Relaxed structures from a DFT study of interstitial Ta at the Frank partial of interstitial type in Si (Fd-3m)

They can include metastable forms and reference structures, such as a clean host or a free molecule. Learned potentials proposed many of the starting structures, and made any amorphous part.

The defect in the dipole's cell (Si624Ta, charge -3), relaxed in r2SCAN:
625
Lattice="20.0514 -20.3168 -0.0005 20.2121 20.3168 -0.0013 0 0 15.3992" pbc="T T T"
Si 25.338 -12.406 0.011
Si 25.363 -10.066 0.042
Si 18.635 -9.756 0.015
Si 14.1 -9.143 0.005
Si 20.89 -9.006 0.029
Si 14.137 -6.753 0.038
Si 23.307 5.946 0.031
Si 18.811 9.017 0.027
Si 21.058 9.777 0.004
Si 14.335 10.026 0.046
Si 14.357 12.366 0.015
Si 27.648 -9.549 0.081
Si 27.666 -7.175 0.088
Si 29.963 -6.726 0.067
Si 20.936 -6.65 0.061
Si 23.221 -5.953 0.073
Si 16.371 -5.89 0.057
Si 29.98 -4.395 0.097
Si 23.297 -3.567 0.1
Si 16.394 -3.513 0.103
Si 11.815 -2.8 0.112
Si 25.599 -2.833 0.116
Si 18.669 -2.736 0.104
Si 18.679 -0.365 0.15
Si 20.927 0.388 0.123
Si 21.009 2.76 0.088
Si 27.748 3.114 0.075
Si 16.451 3.598 0.116
Si 23.268 3.568 0.067
Si 16.5 5.97 0.081
Si 9.772 6.547 0.117
Si 18.777 6.667 0.057
Si 12.044 7.111 0.101
Si 12.051 9.484 0.081
Si 25.457 -0.383 0.178
Si 14.166 2.885 0.15
Si 9.749 4.154 0.166
Si 14.181 0.471 0.264
Si 11.922 -0.293 0.418
Si 27.467 0.809 0.692
Si 8.301 -1.334 1.477
Si 6.014 -1.136 1.605
Ta 29.159 -0.689 1.687
Si 5.94 1.124 1.66
Si 33.43 1.087 1.732
Si 31.064 1.275 1.661
Si 22.087 18.353 1.745
Si 19.706 -19.148 1.775
Si 6.411 -4.762 1.843
Si 8.528 -3.628 1.842
Si 35.83 -1.953 1.792
Si 33.703 -1.163 1.752
Si 3.828 1.954 1.751
Si 37.762 1.972 1.769
Si 22.144 16.011 1.841
Si 19.939 19.158 1.772
Si 24.098 -16.064 1.874
Si 17.523 -15.999 1.857
Si 19.722 -15.205 1.867
Si 26.429 -13.26 1.936
Si 13.037 -13.204 1.88
Si 19.728 -12.871 1.902
Si 15.224 -12.225 1.898
Si 21.967 -12.144 1.917
Si 15.252 -9.862 1.927
Si 10.802 -9.54 1.893
Si 17.486 -9.013 1.943
Si 10.875 -7.173 1.886
Si 33.354 -4.789 1.911
Si 35.635 -4.262 1.882
Si 31.115 3.633 1.86
Si 6.345 4.734 1.896
Si 33.248 4.776 1.856
Si 26.638 6.254 1.928
Si 28.814 7.274 1.885
Si 22.206 9.047 1.934
Si 28.893 9.63 1.887
Si 24.432 9.913 1.916
Si 17.724 12.145 1.917
Si 24.452 12.266 1.885
Si 19.956 12.884 1.896
Si 13.274 13.207 1.944
Si 26.643 13.229 1.866
Si 19.951 15.216 1.862
Si 28.74 -10.461 2.011
Si 22.005 -9.806 1.95
Si 24.284 -9.179 1.966
Si 31.027 -7.571 2.018
Si 24.333 -6.812 1.989
Si 17.523 -6.65 1.977
Si 26.616 -6.184 2.005
Si 12.985 -6.006 1.967
Si 19.788 -5.878 1.988
Si 26.734 -3.767 2.006
Si 12.986 -3.579 2.028
Si 19.835 -3.515 2.021
Si 29.074 -3.276 1.972
Si 22.124 -2.777 2.023
Si 15.242 -2.728 2.036
Si 22.041 -0.4 2.045
Si 24.251 0.404 2.044
Si 17.593 2.797 2.045
Si 24.415 2.813 1.996
Si 19.874 3.535 2.02
Si 26.59 3.905 1.964
Si 19.917 5.897 1.986
Si 13.112 6.186 2.03
Si 22.173 6.687 1.966
Si 15.392 6.811 2.005
Si 8.685 7.48 2.027
Si 15.423 9.171 1.974
Si 17.697 9.81 1.951
Si 10.968 10.386 2.014
Si 17.572 0.424 2.1
Si 10.786 3.148 2.126
Si 13.069 3.785 2.067
Si 15.311 -0.338 2.163
Si 10.877 0.716 2.421
Si 27.476 0.891 3.169
Si 8.823 -0.062 3.34
Si 5.035 -1.926 3.552
Si 30.927 -0.066 3.613
Si 7.139 1.595 3.58
Si 34.561 1.911 3.604
Si 20.729 -18.344 3.7
Si 32.609 -1.677 3.722
Si 2.879 -1.156 3.66
Si 36.847 -1.148 3.704
Si 2.82 1.156 3.675
Si 36.738 1.166 3.675
Si 18.933 18.355 3.702
Si 20.803 -16.001 3.787
Si 23.023 -15.265 3.801
Si 16.419 -15.233 3.784
Si 23.059 -12.951 3.838
Si 16.395 -12.905 3.817
Si 18.615 -12.096 3.83
Si 11.947 -10.203 3.822
Si 7.6 -7.692 3.801
Si 9.726 -6.526 3.805
Si 5.203 -4.215 3.759
Si 9.752 -4.143 3.791
Si 32.274 -3.955 3.846
Si 27.794 3.144 3.831
Si 7.431 3.878 3.817
Si 34.459 4.214 3.769
Si 29.942 4.258 3.791
Si 29.968 6.622 3.808
Si 32.098 7.757 3.807
Si 27.748 10.267 3.823
Si 21.07 12.118 3.825
Si 16.631 12.945 3.841
Si 23.283 12.931 3.809
Si 16.659 15.26 3.807
Si 23.243 15.251 3.771
Si 18.871 16.01 3.783
Si 25.342 -12.397 3.86
Si 25.369 -10.055 3.889
Si 18.639 -9.75 3.864
Si 27.656 -9.53 3.928
Si 14.103 -9.14 3.855
Si 20.895 -8.999 3.877
Si 27.671 -7.147 3.93
Si 14.14 -6.75 3.889
Si 20.945 -6.642 3.907
Si 16.375 -5.887 3.906
Si 23.234 -5.944 3.914
Si 23.324 -3.554 3.934
Si 25.639 -2.813 3.92
Si 25.519 -0.353 3.888
Si 21.027 2.757 3.949
Si 23.289 3.561 3.933
Si 23.318 5.939 3.899
Si 16.501 5.971 3.932
Si 18.778 6.668 3.911
Si 25.529 6.861 3.901
Si 18.812 9.018 3.878
Si 25.578 9.232 3.863
Si 12.05 9.484 3.937
Si 21.058 9.777 3.859
Si 14.334 10.027 3.899
Si 14.357 12.366 3.871
Si 29.951 -6.622 3.954
Si 29.964 -4.247 3.961
Si 16.401 -3.51 3.952
Si 11.814 -2.801 3.965
Si 18.68 -2.734 3.952
Si 18.715 -0.363 4.019
Si 20.982 0.385 4.002
Si 14.167 2.885 4.001
Si 16.452 3.598 3.97
Si 9.747 4.155 4.016
Si 9.771 6.548 3.967
Si 12.043 7.112 3.954
Si 14.18 0.471 4.116
Si 28.747 -0.771 4.194
Si 11.92 -0.294 4.27
Si 8.298 -1.333 5.327
Si 6.011 -1.134 5.453
Si 5.933 1.126 5.51
Si 31.418 1.36 5.46
Si 19.705 -19.143 5.62
Si 35.903 -1.967 5.649
Si 33.805 -1.138 5.618
Si 33.695 1.13 5.569
Si 3.82 1.955 5.601
Si 37.761 1.977 5.612
Si 22.084 18.358 5.595
Si 19.936 19.162 5.625
Si 24.097 -16.062 5.723
Si 17.521 -15.995 5.706
Si 19.721 -15.205 5.715
Si 13.047 -13.196 5.73
Si 15.233 -12.22 5.747
Si 10.801 -9.553 5.749
Si 10.876 -7.182 5.74
Si 6.41 -4.76 5.695
Si 35.648 -4.265 5.736
Si 8.527 -3.627 5.693
Si 31.147 3.667 5.699
Si 6.344 4.737 5.745
Si 33.269 4.79 5.705
Si 28.893 9.604 5.75
Si 24.45 12.272 5.744
Si 19.955 12.886 5.746
Si 26.642 13.231 5.722
Si 19.952 15.217 5.71
Si 22.143 16.017 5.689
Si 26.429 -13.256 5.784
Si 19.728 -12.871 5.751
Si 21.967 -12.145 5.765
Si 15.256 -9.858 5.777
Si 22.003 -9.809 5.799
Si 24.282 -9.184 5.815
Si 17.491 -9.009 5.792
Si 24.321 -6.818 5.84
Si 17.528 -6.645 5.826
Si 12.985 -6.009 5.819
Si 19.796 -5.873 5.835
Si 33.36 -4.777 5.77
Si 19.919 5.895 5.839
Si 26.7 6.081 5.813
Si 22.176 6.682 5.824
Si 28.817 7.235 5.751
Si 22.206 9.044 5.789
Si 15.423 9.169 5.824
Si 17.695 9.811 5.8
Si 24.428 9.92 5.784
Si 17.724 12.146 5.767
Si 13.276 13.218 5.8
Si 28.74 -10.453 5.858
Si 31.025 -7.546 5.87
Si 26.603 -6.2 5.855
Si 26.654 -3.784 5.88
Si 12.988 -3.581 5.878
Si 19.849 -3.508 5.866
Si 22.148 -2.779 5.865
Si 15.244 -2.729 5.885
Si 22.192 -0.401 5.901
Si 24.479 0.383 5.909
Si 17.599 2.796 5.895
Si 24.462 2.776 5.855
Si 19.882 3.531 5.873
Si 26.697 3.656 5.859
Si 13.067 3.783 5.916
Si 13.111 6.182 5.879
Si 15.391 6.81 5.854
Si 8.685 7.486 5.876
Si 10.966 10.402 5.862
Si 28.972 -3.335 6.017
Si 15.315 -0.339 6.012
Si 17.577 0.422 5.95
Si 10.784 3.148 5.975
Si 10.872 0.716 6.271
Si 29.003 -0.986 6.508
Si 8.817 -0.06 7.189
Si 30.96 0.034 7.327
Si 5.034 -1.922 7.401
Si 7.132 1.596 7.43
Si 32.615 -1.628 7.53
Si 2.879 -1.153 7.51
Si 2.81 1.159 7.527
Si 34.65 1.937 7.504
Si 20.716 -18.343 7.556
Si 20.8 -16 7.637
Si 16.427 -15.225 7.638
Si 5.2 -4.21 7.609
Si 9.753 -4.145 7.64
Si 36.866 -1.148 7.575
Si 36.801 1.168 7.556
Si 34.468 4.233 7.631
Si 23.239 15.26 7.621
Si 18.878 16.01 7.635
Si 18.948 18.354 7.567
Si 23.022 -15.266 7.651
Si 23.058 -12.952 7.688
Si 16.399 -12.9 7.67
Si 25.341 -12.398 7.71
Si 18.617 -12.097 7.681
Si 11.946 -10.222 7.674
Si 25.367 -10.056 7.74
Si 18.636 -9.754 7.714
Si 14.1 -9.147 7.706
Si 20.889 -9.01 7.728
Si 7.601 -7.7 7.652
Si 14.141 -6.755 7.739
Si 9.725 -6.529 7.655
Si 32.278 -3.916 7.692
Si 7.428 3.879 7.666
Si 29.937 4.163 7.655
Si 23.33 5.916 7.746
Si 29.967 6.555 7.663
Si 25.556 6.801 7.738
Si 32.09 7.729 7.659
Si 18.81 9.018 7.726
Si 25.591 9.193 7.702
Si 21.054 9.78 7.707
Si 14.334 10.027 7.748
Si 27.748 10.257 7.675
Si 21.068 12.12 7.673
Si 14.36 12.366 7.721
Si 16.634 12.943 7.692
Si 23.277 12.943 7.658
Si 16.669 15.256 7.659
Si 27.655 -9.532 7.779
Si 27.667 -7.149 7.786
Si 20.93 -6.657 7.759
Si 29.956 -6.654 7.834
Si 23.212 -5.973 7.771
Si 16.376 -5.889 7.755
Si 23.266 -3.595 7.8
Si 16.405 -3.51 7.799
Si 25.556 -2.896 7.82
Si 11.814 -2.802 7.813
Si 18.686 -2.735 7.797
Si 21.028 0.375 7.83
Si 21.043 2.748 7.795
Si 27.886 2.808 7.777
Si 14.166 2.882 7.847
Si 23.313 3.534 7.785
Si 16.45 3.596 7.815
Si 16.5 5.969 7.78
Si 9.77 6.548 7.815
Si 18.775 6.668 7.758
Si 12.042 7.11 7.798
Si 12.051 9.482 7.779
Si 29.981 -4.285 7.909
Si 25.545 -0.471 7.9
Si 18.743 -0.366 7.852
Si 9.745 4.155 7.864
Si 14.178 0.468 7.962
Si 11.918 -0.295 8.117
Si 27.803 0.265 8.139
Si 8.295 -1.333 9.175
Si 6.008 -1.133 9.304
Si 31.387 1.315 9.313
Si 5.927 1.127 9.361
Si 33.671 1.129 9.406
Si 19.714 -19.142 9.493
Si 6.409 -4.758 9.541
Si 8.526 -3.626 9.54
Si 35.871 -1.964 9.498
Si 33.766 -1.134 9.464
Si 3.811 1.953 9.456
Si 37.773 1.98 9.501
Si 22.143 16.023 9.54
Si 22.095 18.362 9.451
Si 19.95 19.164 9.485
Si 24.094 -16.064 9.573
Si 17.523 -15.992 9.561
Si 19.722 -15.204 9.569
Si 26.427 -13.259 9.634
Si 13.043 -13.208 9.585
Si 19.728 -12.872 9.603
Si 15.228 -12.226 9.599
Si 21.967 -12.148 9.617
Si 15.252 -9.865 9.628
Si 10.799 -9.56 9.596
Si 17.485 -9.015 9.643
Si 10.879 -7.188 9.587
Si 33.364 -4.772 9.608
Si 35.652 -4.268 9.583
Si 31.148 3.629 9.569
Si 6.342 4.734 9.595
Si 33.262 4.777 9.569
Si 28.82 7.207 9.598
Si 22.205 9.042 9.63
Si 28.898 9.582 9.593
Si 17.695 9.81 9.648
Si 24.427 9.916 9.608
Si 17.726 12.144 9.616
Si 24.449 12.27 9.58
Si 19.956 12.887 9.595
Si 13.275 13.219 9.644
Si 26.639 13.234 9.565
Si 19.955 15.218 9.562
Si 28.74 -10.459 9.709
Si 22 -9.812 9.651
Si 24.279 -9.189 9.668
Si 31.033 -7.585 9.726
Si 24.314 -6.825 9.696
Si 17.52 -6.652 9.677
Si 26.599 -6.216 9.717
Si 12.985 -6.011 9.667
Si 19.785 -5.883 9.688
Si 26.638 -3.806 9.749
Si 12.989 -3.582 9.725
Si 19.829 -3.518 9.723
Si 22.118 -2.794 9.732
Si 15.245 -2.73 9.732
Si 24.463 2.739 9.714
Si 17.597 2.794 9.738
Si 19.879 3.529 9.711
Si 26.722 3.575 9.718
Si 19.917 5.893 9.681
Si 26.715 6.027 9.657
Si 13.111 6.178 9.724
Si 22.174 6.679 9.66
Si 15.39 6.807 9.701
Si 8.683 7.481 9.725
Si 15.424 9.166 9.671
Si 10.972 10.374 9.712
Si 28.924 -3.198 9.833
Si 22.143 -0.416 9.776
Si 24.411 0.342 9.813
Si 17.583 0.42 9.782
Si 10.783 3.147 9.823
Si 13.067 3.78 9.761
Si 15.318 -0.34 9.851
Si 10.872 0.715 10.117
Si 28.794 -0.756 10.251
Si 8.819 -0.06 11.037
Si 30.836 0.021 11.166
Si 5.036 -1.921 11.255
Si 7.135 1.595 11.276
Si 20.719 -18.344 11.425
Si 32.531 -1.628 11.351
Si 2.881 -1.154 11.369
Si 36.857 -1.149 11.417
Si 2.813 1.157 11.389
Si 36.747 1.165 11.416
Si 34.575 1.916 11.38
Si 18.941 18.353 11.412
Si 20.801 -16.001 11.49
Si 23.022 -15.267 11.502
Si 16.421 -15.233 11.492
Si 23.057 -12.954 11.54
Si 16.393 -12.907 11.522
Si 18.612 -12.102 11.532
Si 11.944 -10.225 11.522
Si 7.602 -7.697 11.491
Si 9.725 -6.528 11.498
Si 5.201 -4.21 11.457
Si 9.754 -4.144 11.485
Si 32.275 -3.925 11.524
Si 7.428 3.877 11.515
Si 29.921 4.142 11.518
Si 34.46 4.219 11.491
Si 29.968 6.54 11.516
Si 25.539 6.824 11.544
Si 32.086 7.726 11.51
Si 25.584 9.207 11.524
Si 27.747 10.26 11.508
Si 21.068 12.12 11.521
Si 16.637 12.94 11.54
Si 23.276 12.942 11.497
Si 16.67 15.255 11.508
Si 23.24 15.26 11.467
Si 18.878 16.009 11.484
Si 25.34 -12.402 11.561
Si 25.366 -10.06 11.592
Si 18.631 -9.759 11.565
Si 27.655 -9.542 11.631
Si 14.097 -9.149 11.555
Si 20.884 -9.015 11.579
Si 27.664 -7.163 11.64
Si 14.137 -6.757 11.588
Si 20.924 -6.663 11.611
Si 29.945 -6.642 11.637
Si 23.206 -5.98 11.626
Si 16.371 -5.891 11.606
Si 21.022 2.75 11.637
Si 23.289 3.542 11.616
Si 23.319 5.923 11.583
Si 16.498 5.969 11.627
Si 18.773 6.668 11.602
Si 12.046 7.095 11.647
Si 18.808 9.018 11.573
Si 12.057 9.46 11.626
Si 21.053 9.78 11.55
Si 14.336 10.022 11.593
Si 14.365 12.362 11.562
Si 29.972 -4.264 11.681
Si 23.256 -3.603 11.66
Si 16.396 -3.513 11.651
Si 25.545 -2.904 11.69
Si 11.815 -2.801 11.66
Si 18.672 -2.738 11.652
Si 18.707 -0.367 11.701
Si 20.973 0.377 11.681
Si 27.857 2.79 11.694
Si 14.165 2.884 11.695
Si 16.449 3.596 11.661
Si 9.745 4.152 11.714
Si 9.771 6.544 11.665
Si 25.501 -0.48 11.796
Si 14.179 0.47 11.804
Si 11.92 -0.294 11.961
Si 27.749 0.222 12.183
Si 8.302 -1.332 13.025
Si 6.016 -1.135 13.156
Si 5.94 1.125 13.212
Si 31.223 1.255 13.221
Si 19.686 -19.146 13.347
Si 35.847 -1.961 13.328
Si 33.727 -1.156 13.276
Si 33.541 1.107 13.271
Si 3.829 1.954 13.305
Si 22.084 18.356 13.303
Si 19.935 19.16 13.336
Si 24.097 -16.064 13.424
Si 17.519 -16 13.412
Si 19.719 -15.208 13.419
Si 15.223 -12.23 13.449
Si 10.798 -9.551 13.44
Si 10.876 -7.182 13.433
Si 6.411 -4.758 13.388
Si 33.365 -4.784 13.446
Si 35.647 -4.267 13.425
Si 8.529 -3.626 13.388
Si 37.734 1.971 13.358
Si 31.125 3.605 13.435
Si 6.344 4.733 13.445
Si 33.247 4.766 13.421
Si 33.249 7.102 13.433
Si 28.813 7.234 13.432
Si 28.893 9.602 13.432
Si 24.421 9.93 13.439
Si 24.447 12.278 13.419
Si 19.956 12.884 13.446
Si 26.641 13.234 13.408
Si 19.952 15.216 13.413
Si 22.143 16.015 13.392
Si 26.428 -13.261 13.485
Si 19.724 -12.875 13.454
Si 21.964 -12.15 13.468
Si 15.25 -9.867 13.478
Si 21.999 -9.813 13.501
Si 24.278 -9.191 13.519
Si 17.484 -9.016 13.493
Si 31.036 -7.596 13.533
Si 24.318 -6.826 13.548
Si 17.519 -6.653 13.528
Si 12.983 -6.009 13.515
Si 19.783 -5.882 13.54
Si 26.633 3.717 13.505
Si 19.912 5.898 13.528
Si 26.676 6.118 13.472
Si 22.166 6.687 13.501
Si 22.202 9.048 13.474
Si 15.424 9.168 13.522
Si 17.697 9.809 13.5
Si 10.973 10.368 13.541
Si 17.725 12.144 13.469
Si 13.277 13.209 13.481
Si 28.741 -10.465 13.559
Si 26.602 -6.217 13.569
Si 26.674 -3.808 13.594
Si 12.985 -3.581 13.575
Si 19.824 -3.518 13.574
Si 28.998 -3.292 13.641
Si 22.111 -2.786 13.585
Si 15.24 -2.729 13.583
Si 22.082 -0.408 13.618
Si 17.557 0.423 13.632
Si 24.319 0.378 13.64
Si 17.589 2.797 13.587
Si 24.418 2.776 13.55
Si 19.869 3.535 13.559
Si 13.069 3.781 13.615
Si 13.113 6.179 13.58
Si 15.392 6.808 13.552
Si 8.684 7.477 13.576
Si 15.302 -0.339 13.702
Si 10.785 3.147 13.674
Si 10.879 0.714 13.968
Si 28.736 -1.017 14.394
Si 8.826 -0.063 14.888
Si 5.04 -1.927 15.102
Si 30.847 -0.154 15.09
Si 7.144 1.594 15.129
Si 32.574 -1.706 15.202
Si 2.886 -1.157 15.213
Si 2.822 1.155 15.228
Si 34.491 1.894 15.238
Si 20.731 -18.346 15.258
Si 20.802 -16.003 15.338
Si 16.415 -15.24 15.34
Si 7.599 -7.689 15.34
Si 9.725 -6.524 15.347
Si 5.204 -4.215 15.307
Si 9.753 -4.141 15.336
Si 36.82 -1.152 15.262
Si 36.687 1.161 15.271
Si 34.454 4.205 15.334
Si 23.244 15.25 15.319
Si 18.87 16.01 15.334
Si 18.914 18.355 15.26
Si 23.022 -15.268 15.352
Si 23.056 -12.956 15.389
Si 16.389 -12.911 15.37
Si 18.61 -12.101 15.381
Si 11.945 -10.208 15.369
Si 32.269 -3.988 15.37
Si 7.432 3.878 15.367
Si 29.915 4.228 15.354
Si 29.967 6.601 15.357
Si 25.51 6.886 15.378
Si 32.091 7.75 15.356
Si 25.57 9.249 15.366
Si 27.746 10.272 15.354
Si 21.07 12.117 15.372
Si 16.631 12.945 15.391
Si 23.284 12.93 15.353
Si 16.659 15.26 15.358
